Relaxed structures from a DFT study of F on O's site in amorphous In-Ga-Zn oxide (In:Ga:Zn = 1:3:6)

They can include metastable forms and reference structures, such as a clean host or a free molecule. Learned potentials proposed many of the starting structures, and made any amorphous part.

A periodic cell (FGa21In7O83Zn42, charge +1), relaxed in r2SCAN:
154
Lattice="12.5287 0 0 0 12.5287 0 0 0 12.5287" pbc="T T T"
O 4.914 4.165 0.124
Zn 9.287 4.314 0.065
O 1.609 5.09 0.132
O 10.476 5.95 0.059
O 4.645 12.007 0.199
Zn 11.688 1.814 0.255
Zn 3.544 5.558 0.494
In 8.458 8.841 0.496
Ga 9.376 12.169 0.606
O 6.554 1.863 0.887
O 7.391 5.111 0.861
O 3.196 9.321 0.885
O 10.537 3.171 0.966
O 6.615 9.675 0.999
O 9.686 10.422 1.223
Zn 4.96 8.554 1.262
Ga 6.325 3.622 1.397
O 0.147 10.045 1.49
Zn 4.938 0.724 1.679
O 0.206 0.938 1.681
Zn 1.887 2.101 1.657
Zn 1.424 8.464 1.651
O 0.11 6.636 1.784
Zn 1.128 11.744 1.812
Ga 1.236 5.209 2.035
Zn 10.708 6.731 2.014
O 8.79 7.532 2.027
O 9.357 0.623 2.129
O 2.962 5.791 2.311
Ga 11.129 10.166 2.477
O 3.31 1.173 2.56
Zn 7.979 5.846 2.592
Ga 10.015 3.4 2.693
O 1.004 3.542 2.674
Zn 7.027 10.732 2.664
O 6.433 12.46 2.667
Ga 7.723 1.242 2.775
O 8.132 3.113 2.753
O 5.259 3.495 2.842
Zn 11.204 0.78 2.973
O 9.899 5.224 3.032
O 4.979 7.976 3.07
O 10.974 8.534 3.3
Ga 3.496 7.019 3.549
O 1.982 8.118 3.555
O 1.974 11.368 3.586
O 11.317 11.536 3.667
Zn 9.064 8.491 3.805
O 10.992 2.451 3.97
O 7.577 9.647 4.041
Ga 2.757 0.446 4.118
Ga 5.289 4.627 4.193
O 7.002 5.429 4.202
Zn 0.079 8.001 4.391
Zn 5.757 9.043 4.447
Zn 2.536 9.73 4.594
O 7.754 1.406 4.666
In 0.626 3.017 4.681
Zn 7.681 3.42 4.736
O 1.167 1.048 4.882
Zn 10.104 5.66 4.931
O 4.271 5.952 4.852
Zn 0.293 11.674 4.876
O 11.889 6.389 5.134
O 4.293 10.045 5.304
O 4.039 0.517 5.432
O 9.054 7.315 5.36
O 0.674 9.63 5.387
O 1.729 4.634 5.547
Zn 7.172 6.726 5.642
O 5.736 3.434 5.674
O 9.157 4.113 5.787
Zn 10.374 2.542 5.921
Ga 7.959 0.329 6.105
Ga 5.08 1.785 6.198
O 6.334 8.385 6.247
O 11.971 3.553 6.394
Ga 0.182 5.297 6.358
Zn 3.045 5.792 6.366
O 8.582 11.166 6.431
Zn 4.732 11.538 6.479
Zn 7.811 9.502 6.64
O 2.995 7.647 6.77
O 9.524 1.067 6.878
Zn 10.086 7.75 6.924
O 12.239 11.706 6.896
O 6.284 0.511 6.958
Zn 4.522 8.69 6.972
Ga 0.212 9.85 7.139
Zn 10.283 11.61 7.27
Zn 5.849 4.461 7.411
O 7.202 5.865 7.386
O 11.067 9.268 7.568
O 10.604 6.027 7.697
In 8.995 4.701 7.799
O 0.776 6.219 7.845
O 4.396 2.132 7.903
O 4.017 4.939 7.914
O 4.385 10.519 8.104
Zn 0.571 0.196 8.246
O 8.623 8.525 8.226
F 1.429 2.888 8.366
Zn 2.024 7.704 8.429
O 7.138 3.4 8.503
O 1.391 9.559 8.46
Ga 3.243 3.371 8.558
Zn 9.275 1.586 8.75
Zn 6.113 1.62 8.843
O 10.069 3.295 8.889
Ga 11.911 6.137 9.002
O 11.461 0.867 9.142
In 7.244 7.213 9.056
O 5.332 7.996 9.053
Zn 2.62 10.855 9.13
O 9.653 11.304 9.258
O 1.98 0.092 9.437
In 11.972 2.941 9.473
Zn 4.271 6.17 9.539
In 10.264 9.21 9.577
Ga 5.095 9.725 9.635
O 7.774 0.952 9.725
O 8.578 5.651 9.809
Zn 7.886 11.581 9.926
Ga 7.335 4.241 10.135
O 2.662 6.945 10.071
O 11.366 7.418 10.212
O 3.225 3.719 10.333
O 12.399 4.868 10.288
O 6.021 5.569 10.266
Ga 10.987 12.09 10.372
O 6.521 10.438 10.455
O 11.691 10.43 10.633
O 3.575 9.955 10.721
O 5.584 1.897 10.76
Zn 9.679 6.648 11.014
O 8.794 8.401 11.066
Zn 1.734 0.74 11.249
O 0.31 2.199 11.233
Zn 1.56 3.683 11.383
O 8.092 3.238 11.454
Ga 7.226 1.55 11.62
Ga 4.245 2.784 11.601
Zn 2.97 8.103 11.55
O 10.628 0.323 11.986
In 0.003 6.398 11.976
Zn 0.348 9.995 12.01
O 7.849 12.303 12.097
Zn 6.053 5.884 12.182
O 1.066 8.177 12.187
Zn 6.248 11.146 12.258
O 1.638 11.601 12.333
O 2.748 2.045 12.39
Ga 3.314 10.845 12.395
O 4.621 7.118 12.468

A periodic cell (FGa21In7O83Zn42, charge +1), relaxed in HSE06:
154
Lattice="12.5287 0 0 0 12.5287 0 0 0 12.5287" pbc="T T T"
O 10.47 5.942 0.04
O 4.901 4.158 0.113
Zn 9.282 4.304 0.062
O 1.593 5.087 0.128
O 4.65 11.977 0.221
Zn 11.682 1.807 0.263
Zn 3.536 5.55 0.496
In 8.475 8.853 0.512
Ga 9.37 12.178 0.607
O 6.536 1.871 0.87
O 7.377 5.098 0.86
O 3.192 9.308 0.871
O 10.527 3.166 0.972
O 6.627 9.668 0.986
O 9.674 10.438 1.243
Zn 4.96 8.546 1.26
Ga 6.307 3.617 1.386
O 0.138 10.045 1.484
Zn 1.414 8.459 1.642
Zn 4.951 0.712 1.686
O 0.214 0.94 1.681
Zn 1.9 2.099 1.668
O 0.094 6.622 1.773
Zn 1.121 11.74 1.809
Ga 1.227 5.208 2.026
Zn 10.696 6.715 2.005
O 8.79 7.528 2.019
O 9.364 0.628 2.128
O 2.939 5.812 2.298
Ga 11.129 10.173 2.478
O 3.322 1.174 2.572
Zn 7.976 5.835 2.583
Zn 7.045 10.734 2.639
Ga 10.008 3.395 2.695
O 1.015 3.55 2.683
O 6.458 12.469 2.671
Ga 7.745 1.238 2.803
O 8.13 3.102 2.762
O 5.249 3.522 2.831
Zn 11.214 0.783 2.973
O 9.892 5.216 3.038
O 4.957 7.994 3.075
O 10.969 8.547 3.297
Ga 3.485 7.024 3.539
O 1.973 8.121 3.553
O 1.971 11.382 3.591
O 11.331 11.541 3.662
Zn 9.06 8.488 3.804
O 10.99 2.453 3.962
O 7.572 9.647 4.023
Ga 2.753 0.456 4.121
Ga 5.291 4.633 4.191
O 6.996 5.434 4.202
Zn 0.07 8.016 4.396
Zn 5.759 9.05 4.449
Zn 2.53 9.738 4.577
O 7.775 1.405 4.682
In 0.634 3.026 4.678
Zn 7.679 3.424 4.739
O 4.254 5.944 4.827
O 1.17 1.066 4.879
Zn 10.107 5.662 4.935
Zn 0.294 11.676 4.883
O 11.887 6.405 5.152
O 4.288 10.047 5.305
O 4.026 0.525 5.441
O 9.062 7.324 5.368
O 0.674 9.638 5.4
O 1.729 4.631 5.553
Zn 7.188 6.727 5.647
O 5.733 3.427 5.662
O 9.154 4.114 5.797
Zn 10.373 2.543 5.908
Ga 7.961 0.329 6.118
Ga 5.078 1.784 6.197
O 6.341 8.387 6.246
O 11.967 3.568 6.354
Ga 0.189 5.3 6.353
Zn 3.059 5.781 6.363
O 8.575 11.168 6.437
Zn 4.72 11.541 6.478
Zn 7.822 9.493 6.662
O 3.018 7.626 6.795
O 6.281 0.515 6.95
O 9.523 1.069 6.886
Zn 10.101 7.74 6.939
O 12.239 11.712 6.905
Zn 4.52 8.703 6.96
Ga 0.207 9.863 7.145
Zn 10.278 11.616 7.277
Zn 5.851 4.439 7.41
O 7.206 5.847 7.381
O 11.069 9.27 7.58
O 10.596 6.018 7.708
In 9 4.698 7.801
O 0.763 6.215 7.847
O 4.397 2.142 7.894
O 4.022 4.923 7.913
O 4.392 10.515 8.105
Zn 0.566 0.224 8.248
O 8.631 8.515 8.243
F 1.418 2.883 8.371
Zn 2.012 7.702 8.428
O 1.393 9.563 8.45
O 7.147 3.397 8.504
Ga 3.233 3.365 8.553
Zn 9.266 1.599 8.749
Zn 6.106 1.62 8.846
O 10.074 3.302 8.891
Ga 11.906 6.129 9.003
In 7.246 7.196 9.024
O 5.362 7.999 9.066
Zn 2.625 10.85 9.132
O 11.465 0.875 9.163
O 9.661 11.301 9.267
O 1.979 0.085 9.435
In 11.952 2.941 9.519
Zn 4.282 6.184 9.511
In 10.279 9.215 9.584
Ga 5.101 9.724 9.632
O 7.771 0.957 9.727
O 8.573 5.663 9.806
Zn 7.895 11.591 9.931
Ga 7.343 4.246 10.126
O 2.681 6.951 10.064
O 11.371 7.416 10.203
O 3.219 3.693 10.325
O 12.386 4.866 10.291
O 6.026 5.561 10.255
O 6.519 10.452 10.441
Ga 10.988 12.087 10.377
O 11.696 10.434 10.632
O 3.588 9.956 10.719
O 5.572 1.879 10.759
Zn 9.68 6.672 11.005
O 8.846 8.44 11.101
Zn 1.74 0.734 11.248
O 0.307 2.2 11.246
O 8.083 3.239 11.443
Zn 1.57 3.673 11.389
Zn 2.968 8.099 11.549
Ga 7.215 1.555 11.618
Ga 4.243 2.776 11.593
O 10.627 0.311 11.99
In 12.52 6.389 11.978
Zn 0.353 9.987 12.008
O 7.849 12.315 12.099
Zn 6.036 5.865 12.168
O 1.054 8.16 12.181
Zn 6.255 11.141 12.245
O 1.649 11.592 12.334
O 2.75 2.045 12.388
Ga 3.318 10.833 12.394
O 4.62 7.106 12.477

A periodic cell (FGa21In7O83Zn42, charge -1), relaxed in r2SCAN:
154
Lattice="12.5287 0 0 0 12.5287 0 0 0 12.5287" pbc="T T T"
O 4.837 4.149 0.031
Zn 9.3 4.271 0.065
O 10.448 5.919 0.131
Zn 11.64 1.792 0.212
O 1.607 4.994 0.155
O 4.601 12.012 0.215
Zn 3.498 5.541 0.466
In 8.404 8.801 0.507
Ga 9.319 12.141 0.665
O 6.53 1.886 0.943
O 7.31 5.126 0.874
O 3.18 9.351 0.936
O 10.5 3.124 1.009
O 6.577 9.658 1.042
Ga 6.206 3.655 1.338
Zn 4.914 8.544 1.325
O 9.627 10.385 1.261
O 0.14 10.018 1.515
Zn 1.843 2.093 1.628
Zn 4.892 0.734 1.683
O 0.174 0.931 1.671
Zn 1.44 8.446 1.681
O 0.102 6.597 1.82
Zn 1.091 11.744 1.826
Zn 10.695 6.737 2.044
Ga 1.251 5.18 2.065
O 8.757 7.514 2.056
O 9.308 0.599 2.181
O 2.944 5.869 2.285
Ga 11.109 10.173 2.476
O 3.299 1.234 2.578
Zn 7.962 5.806 2.599
Ga 10.007 3.393 2.738
O 1.029 3.522 2.713
Zn 7.005 10.759 2.676
O 6.386 12.476 2.675
Ga 7.679 1.27 2.782
O 8.124 3.136 2.815
O 5.184 3.596 2.809
Zn 11.206 0.804 2.981
O 9.912 5.227 3.078
O 4.941 7.982 3.137
O 10.955 8.538 3.292
Ga 3.459 7.006 3.612
O 1.962 8.142 3.599
O 1.976 11.409 3.59
O 11.336 11.546 3.653
Zn 9.038 8.501 3.808
O 10.97 2.44 3.996
Ga 2.752 0.49 4.13
O 7.578 9.692 4.051
Ga 5.331 4.648 4.214
O 7.015 5.471 4.244
Zn 0.073 8.104 4.408
Zn 5.779 9.05 4.481
Zn 2.538 9.782 4.6
O 7.719 1.373 4.68
O 1.153 1.108 4.846
In 0.747 3.118 4.769
Zn 7.71 3.39 4.788
O 4.256 5.92 4.883
Zn 0.278 11.732 4.914
Zn 10.012 5.697 4.958
O 1.548 5.059 5.264
O 4.296 10.051 5.316
O 4.047 0.522 5.439
O 11.67 6.721 5.373
O 9.008 7.386 5.393
O 0.696 9.703 5.422
O 5.788 3.408 5.652
Zn 7.168 6.754 5.717
O 9.146 4.139 5.833
Zn 10.4 2.576 5.925
Ga 8.031 0.281 6.101
Ga 5.178 1.728 6.181
O 11.941 3.727 6.278
O 6.372 8.451 6.288
Ga 0.089 5.475 6.352
Zn 2.996 5.766 6.38
O 8.738 11.162 6.473
Zn 4.783 11.527 6.484
Zn 7.96 9.475 6.674
O 3.034 7.628 6.822
Zn 10.317 7.703 6.822
O 6.328 0.384 6.907
O 9.494 1.157 6.907
O 12.303 11.79 6.924
Zn 4.541 8.7 6.984
F 2.153 2.996 7.063
Ga 0.231 9.95 7.183
Zn 5.918 4.43 7.407
O 7.238 5.859 7.432
Zn 10.347 11.778 7.466
O 11.132 9.251 7.599
O 10.645 5.996 7.777
O 4.62 2.132 7.91
In 9.041 4.669 7.877
O 4.1 4.961 7.877
O 0.798 6.194 7.901
O 4.369 10.523 8.123
Zn 0.533 0.553 8.202
O 8.683 8.442 8.216
Ga 3.326 3.328 8.392
Zn 2.006 7.713 8.448
O 7.189 3.394 8.539
O 1.408 9.558 8.483
Zn 6.192 1.605 8.887
Zn 9.347 1.594 8.868
O 10.124 3.309 9.001
O 11.187 0.605 9.109
In 12.155 2.847 9.141
Ga 11.944 6.063 9.09
In 7.287 7.217 9.11
O 5.363 8 9.072
Zn 2.584 10.905 9.121
O 1.923 0.104 9.423
Zn 4.3 6.215 9.437
O 9.541 11.114 9.382
In 10.257 9.107 9.56
Ga 5.049 9.718 9.654
O 7.787 0.933 9.784
O 8.579 5.623 9.868
Zn 7.824 11.558 9.983
O 2.696 6.927 10.07
O 3.064 3.523 10.171
Ga 7.325 4.237 10.171
O 6.009 5.565 10.267
O 11.352 7.372 10.27
O 12.428 4.872 10.414
O 6.453 10.424 10.514
Ga 10.902 11.941 10.452
O 3.532 9.943 10.74
O 11.642 10.303 10.708
O 5.562 1.891 10.792
Zn 9.681 6.606 11.072
O 8.687 8.302 11.082
Zn 1.633 0.738 11.225
O 0.199 2.125 11.197
Zn 1.394 3.679 11.26
Ga 4.132 2.753 11.515
O 8.048 3.229 11.509
Zn 2.972 8.085 11.552
Ga 7.185 1.543 11.672
In 0.004 6.353 12.036
Zn 0.356 9.946 12.039
O 10.596 0.222 12.056
Zn 6.012 5.916 12.164
O 1.092 8.129 12.231
O 7.782 12.301 12.17
Zn 6.196 11.125 12.309
O 1.593 11.582 12.34
O 2.7 2.007 12.377
Ga 3.272 10.848 12.404
O 4.589 7.132 12.503

A periodic cell (FGa21In7O83Zn42, charge -1), relaxed in HSE06:
154
Lattice="12.5287 0 0 0 12.5287 0 0 0 12.5287" pbc="T T T"
O 4.825 4.141 0.02
Zn 9.323 4.248 0.04
O 1.595 4.991 0.15
O 10.449 5.903 0.11
Zn 11.64 1.778 0.209
O 4.602 11.983 0.24
Zn 3.492 5.528 0.472
In 8.418 8.813 0.53
Ga 9.313 12.147 0.666
O 6.517 1.893 0.936
O 7.286 5.124 0.878
O 3.174 9.341 0.92
O 10.493 3.108 1.014
O 6.587 9.652 1.032
Ga 6.192 3.654 1.33
Zn 4.91 8.54 1.319
O 9.618 10.397 1.279
O 0.132 10.019 1.512
Zn 1.854 2.092 1.636
Zn 4.901 0.723 1.689
O 0.182 0.933 1.67
Zn 1.432 8.443 1.673
O 0.085 6.584 1.802
Zn 1.085 11.74 1.824
Ga 1.24 5.179 2.048
Zn 10.685 6.713 2.034
O 8.765 7.507 2.049
O 9.309 0.599 2.179
O 2.917 5.888 2.273
Ga 11.11 10.177 2.479
O 3.309 1.235 2.587
Zn 7.96 5.795 2.591
Ga 9.994 3.385 2.735
O 1.037 3.533 2.72
Zn 7.015 10.76 2.659
O 6.403 12.482 2.681
Ga 7.692 1.266 2.802
O 8.117 3.127 2.821
O 5.17 3.628 2.796
Zn 11.21 0.805 2.976
O 9.905 5.215 3.082
O 4.921 8.002 3.137
O 10.954 8.55 3.293
Ga 3.452 7.01 3.598
O 1.956 8.145 3.597
O 1.975 11.424 3.598
O 11.351 11.549 3.646
Zn 9.039 8.492 3.811
O 10.949 2.431 3.986
O 7.574 9.684 4.03
Ga 2.75 0.502 4.135
Ga 5.335 4.654 4.211
O 7.013 5.474 4.245
Zn 0.064 8.122 4.416
Zn 5.782 9.051 4.486
Zn 2.536 9.79 4.587
O 7.734 1.371 4.691
O 1.159 1.132 4.84
In 0.763 3.132 4.765
Zn 7.708 3.392 4.79
O 4.25 5.923 4.857
Zn 0.28 11.735 4.921
Zn 10.029 5.682 4.966
O 1.571 5.048 5.282
O 4.295 10.052 5.32
O 4.038 0.533 5.446
O 11.684 6.719 5.379
O 9.025 7.381 5.398
O 0.699 9.709 5.434
O 5.784 3.403 5.641
Zn 7.192 6.752 5.724
O 9.139 4.135 5.848
Zn 10.399 2.576 5.909
Ga 8.033 0.285 6.114
Ga 5.179 1.728 6.181
O 11.93 3.758 6.213
Ga 0.112 5.479 6.347
O 6.384 8.451 6.287
Zn 3.026 5.768 6.378
O 8.733 11.17 6.484
Zn 4.773 11.534 6.483
Zn 7.971 9.474 6.7
Zn 10.338 7.69 6.826
O 6.325 0.387 6.898
O 9.491 1.165 6.915
O 3.066 7.611 6.858
O 12.305 11.794 6.926
Zn 4.547 8.718 6.979
F 2.165 2.98 7.064
Ga 0.222 9.96 7.189
Zn 5.922 4.409 7.407
O 7.243 5.842 7.431
Zn 10.348 11.8 7.477
O 11.133 9.247 7.607
O 10.633 5.987 7.784
O 4.633 2.147 7.904
In 9.045 4.662 7.883
O 4.109 4.948 7.881
O 0.779 6.204 7.902
O 4.376 10.52 8.125
Zn 0.534 0.576 8.202
O 8.682 8.436 8.239
Ga 3.326 3.323 8.391
O 7.195 3.396 8.548
Zn 1.996 7.714 8.452
O 1.406 9.561 8.472
Zn 6.19 1.614 8.9
Zn 9.353 1.601 8.879
O 10.117 3.322 9.024
O 11.166 0.583 9.116
In 12.147 2.845 9.137
Ga 11.932 6.061 9.088
In 7.286 7.198 9.08
O 5.391 8.006 9.087
Zn 2.586 10.897 9.121
O 1.921 0.093 9.42
Zn 4.308 6.229 9.417
O 9.534 11.096 9.397
In 10.26 9.107 9.563
Ga 5.053 9.718 9.653
O 7.785 0.941 9.794
O 8.572 5.638 9.87
Zn 7.826 11.569 9.987
O 2.712 6.934 10.067
O 3.056 3.502 10.164
Ga 7.332 4.247 10.168
O 6.013 5.562 10.262
O 11.347 7.373 10.259
O 12.427 4.888 10.416
O 6.443 10.448 10.503
Ga 10.892 11.926 10.456
O 3.541 9.944 10.739
O 11.637 10.297 10.71
O 5.549 1.877 10.798
Zn 9.678 6.631 11.07
O 8.721 8.333 11.123
Zn 1.632 0.742 11.216
O 0.195 2.129 11.2
Zn 1.386 3.682 11.246
Ga 4.124 2.748 11.51
O 8.034 3.236 11.507
Zn 2.97 8.083 11.554
Ga 7.174 1.549 11.674
In 12.527 6.347 12.029
Zn 0.357 9.942 12.037
O 10.594 0.203 12.06
Zn 5.996 5.904 12.156
O 1.079 8.115 12.225
O 7.78 12.313 12.177
Zn 6.2 11.124 12.301
O 1.599 11.576 12.338
O 2.702 2.001 12.376
Ga 3.27 10.841 12.399
O 4.581 7.12 12.512
